Relaxed structures from a DFT study of these cases:
- Ge in place of one Sc atom 0.2 Å below the Al/Sc-terminated Al3Sc(111) surface
- Ge in place of one Sc atom 2.6 Å below the Al/Sc-terminated Al3Sc(111) surface
- Ge in place of one Sc atom 4.9 Å below the Al/Sc-terminated Al3Sc(111) surface

They can include metastable forms, forms that only their symmetry keeps from distorting, and reference structures, such as a clean host or a free molecule. Many lattices were held, and may come from another functional. Learned potentials proposed many of the starting structures, and made any amorphous part.

A slab (54 Al, 1 Ge and 17 Sc atoms), relaxed in rev-vdW-DF2 with the first 24 atoms held:
72
Lattice="10.0212 0 0 -5.0106 8.6786 0 0 0 25.3" pbc="T T F"
Sc 3.34 0 5.5
Al 8.351 0 5.5
Al 0.835 1.446 5.5
Al 5.846 1.446 5.5
Sc -1.67 2.893 5.5
Al 3.34 2.893 5.5
Al 0.835 4.339 5.5
Al 5.846 4.339 5.5
Al -1.67 5.786 5.5
Sc 3.34 5.786 5.5
Al -4.176 7.232 5.5
Al 0.835 7.232 5.5
Al 1.67 0 7.862
Sc 6.681 0 7.862
Al -0.835 1.446 7.862
Al 4.176 1.446 7.862
Sc 1.67 2.893 7.862
Al 6.681 2.893 7.862
Al -0.835 4.339 7.862
Al 4.175 4.339 7.862
Sc -3.34 5.786 7.862
Al 1.67 5.786 7.862
Al -0.835 7.232 7.862
Al 4.175 7.232 7.862
Sc 0.006 0.002 10.239
Al 5.023 0.005 10.236
Al 2.504 1.459 10.236
Al 7.52 1.451 10.237
Al 0.005 2.897 10.234
Al -2.506 4.341 10.243
Al 2.508 4.345 10.237
Sc -0.001 5.792 10.239
Al 5.013 5.786 10.243
Al -2.507 7.229 10.236
Al 2.507 7.239 10.235
Sc 5.012 2.895 10.262
Al 8.355 0.011 12.596
Al 5.846 1.446 12.613
Al 0.837 1.451 12.597
Sc -1.672 2.907 12.629
Al 3.341 2.893 12.613
Al 0.844 4.348 12.595
Al -1.671 5.781 12.609
Sc 3.355 5.79 12.63
Al 0.839 7.236 12.598
Al 5.842 7.228 12.61
Sc -1.673 8.673 12.59
Al 5.84 4.326 12.657
Sc 1.643 2.909 14.928
Sc 1.697 8.663 14.93
Al 1.699 0.024 14.98
Al -0.844 1.474 14.991
Al 4.183 1.46 15.042
Al -0.848 4.35 15.03
Sc -3.315 5.83 14.961
Al 1.701 5.792 14.992
Al 4.191 7.226 15.031
Al -0.829 7.269 14.98
Al 6.664 2.888 15.123
Al 4.181 4.32 15.122
Sc 0.034 0.07 17.292
Al 5.019 0.064 17.325
Al 2.557 1.492 17.325
Sc 0.043 5.849 17.291
Al 7.565 1.489 17.413
Al 2.516 4.4 17.417
Al 0.005 2.961 17.506
Al -2.372 4.454 17.536
Al 5.048 5.966 17.54
Al 2.563 7.269 17.507
Ge 5.259 3.347 17.558
Al -2.449 7.328 17.557

A slab (54 Al, 1 Ge and 17 Sc atoms), relaxed in rev-vdW-DF2 with the first 24 atoms held:
72
Lattice="10.0212 0 0 -5.0106 8.6786 0 0 0 25.3" pbc="T T F"
Sc 3.34 0 5.5
Al 8.351 0 5.5
Al 0.835 1.446 5.5
Al 5.846 1.446 5.5
Sc -1.67 2.893 5.5
Al 3.34 2.893 5.5
Al 0.835 4.339 5.5
Al 5.846 4.339 5.5
Al -1.67 5.786 5.5
Sc 3.34 5.786 5.5
Al -4.176 7.232 5.5
Al 0.835 7.232 5.5
Al 1.67 0 7.862
Sc 6.681 0 7.862
Al -0.835 1.446 7.862
Al 4.176 1.446 7.862
Sc 1.67 2.893 7.862
Al 6.681 2.893 7.862
Al -0.835 4.339 7.862
Al 4.175 4.339 7.862
Sc -3.34 5.786 7.862
Al 1.67 5.786 7.862
Al -0.835 7.232 7.862
Al 4.175 7.232 7.862
Sc -0.003 0.009 10.227
Al 2.498 1.449 10.241
Al 7.51 1.448 10.238
Al 0.004 2.897 10.239
Sc 5.005 2.883 10.232
Al -2.506 4.34 10.246
Al 2.509 4.335 10.238
Sc 0.009 5.788 10.227
Al 5.011 5.786 10.246
Al -2.506 7.232 10.245
Al 2.507 7.238 10.239
Al 0.005 8.674 10.24
Sc 3.354 0.023 12.612
Al 0.835 1.432 12.618
Al 5.849 1.457 12.615
Al 3.348 2.901 12.615
Sc 8.361 2.866 12.613
Al 0.816 4.336 12.613
Sc 3.312 5.781 12.613
Al 0.822 7.225 12.618
Al 3.346 8.661 12.613
Al 5.864 4.371 12.67
Al -1.718 5.78 12.656
Al 5.864 7.188 12.656
Al 4.146 1.396 15.037
Al 9.162 1.473 15.028
Sc 1.661 2.884 14.954
Al 6.684 2.918 15.003
Al -0.906 4.338 15.013
Al 4.195 4.355 15.002
Al 1.704 5.779 15.028
Al -0.884 7.22 15.003
Al 4.21 7.17 15.013
Al -3.326 8.63 15.003
Sc 1.666 8.667 14.955
Ge 6.669 5.765 15.5
Sc 10.01 0.003 17.315
Sc 4.991 2.861 17.308
Sc 0.007 5.778 17.315
Al 2.501 1.427 17.492
Al 7.497 1.447 17.507
Al -0.023 2.89 17.49
Al 2.513 4.324 17.507
Al 2.513 7.211 17.49
Al -0.016 8.666 17.492
Al 7.518 4.3 17.716
Al 4.975 5.769 17.716
Al -2.493 7.254 17.751

A slab (54 Al, 1 Ge and 17 Sc atoms), relaxed in rev-vdW-DF2 with the first 24 atoms held:
72
Lattice="10.0212 0 0 -5.0106 8.6786 0 0 0 25.3" pbc="T T F"
Sc 3.34 0 5.5
Al 8.351 0 5.5
Al 0.835 1.446 5.5
Al 5.846 1.446 5.5
Sc -1.67 2.893 5.5
Al 3.34 2.893 5.5
Al 0.835 4.339 5.5
Al 5.846 4.339 5.5
Al -1.67 5.786 5.5
Sc 3.34 5.786 5.5
Al -4.176 7.232 5.5
Al 0.835 7.232 5.5
Al 1.67 0 7.862
Sc 6.681 0 7.862
Al -0.835 1.446 7.862
Al 4.176 1.446 7.862
Sc 1.67 2.893 7.862
Al 6.681 2.893 7.862
Al -0.835 4.339 7.862
Al 4.175 4.339 7.862
Sc -3.34 5.786 7.862
Al 1.67 5.786 7.862
Al -0.835 7.232 7.862
Al 4.175 7.232 7.862
Sc 9.996 0 10.23
Al 7.507 1.45 10.245
Al 0.003 2.882 10.248
Sc 5.025 2.917 10.23
Al 2.513 4.333 10.245
Sc 0.013 5.764 10.23
Al 2.495 7.229 10.248
Al 2.521 1.415 10.277
Al -2.5 4.351 10.251
Al 5.018 5.796 10.251
Al -2.489 7.26 10.279
Al -0.035 8.676 10.277
Al 0.865 1.42 12.607
Al 5.816 1.43 12.604
Al 3.342 2.859 12.604
Sc 8.351 2.886 12.636
Al 0.825 4.34 12.624
Al 5.839 4.327 12.628
Al -1.675 5.809 12.613
Sc 3.335 5.782 12.636
Al -4.152 7.239 12.613
Al 0.798 7.244 12.607
Al 3.347 8.669 12.624
Ge 3.342 0.001 12.994
Al 9.17 1.469 15.044
Sc 1.658 2.902 14.978
Al 6.703 2.881 15.031
Al -0.86 4.306 15.045
Al 4.156 4.352 15.031
Al 1.699 5.782 15.044
Sc 6.664 5.754 14.972
Al 4.161 7.193 15.046
Sc 1.686 8.672 14.978
Al 4.173 1.441 15.114
Al -0.839 7.221 15.098
Al -3.347 8.669 15.099
Sc 5.018 2.904 17.344
Sc 0.005 5.766 17.345
Sc 4.992 8.672 17.345
Al 2.513 1.428 17.534
Al -0.025 2.88 17.527
Al -2.489 4.315 17.517
Al 4.983 5.787 17.517
Al 2.508 7.203 17.528
Al -0.018 8.675 17.535
Al 7.523 1.468 17.56
Al 2.521 4.356 17.559
Al -2.5 7.24 17.558
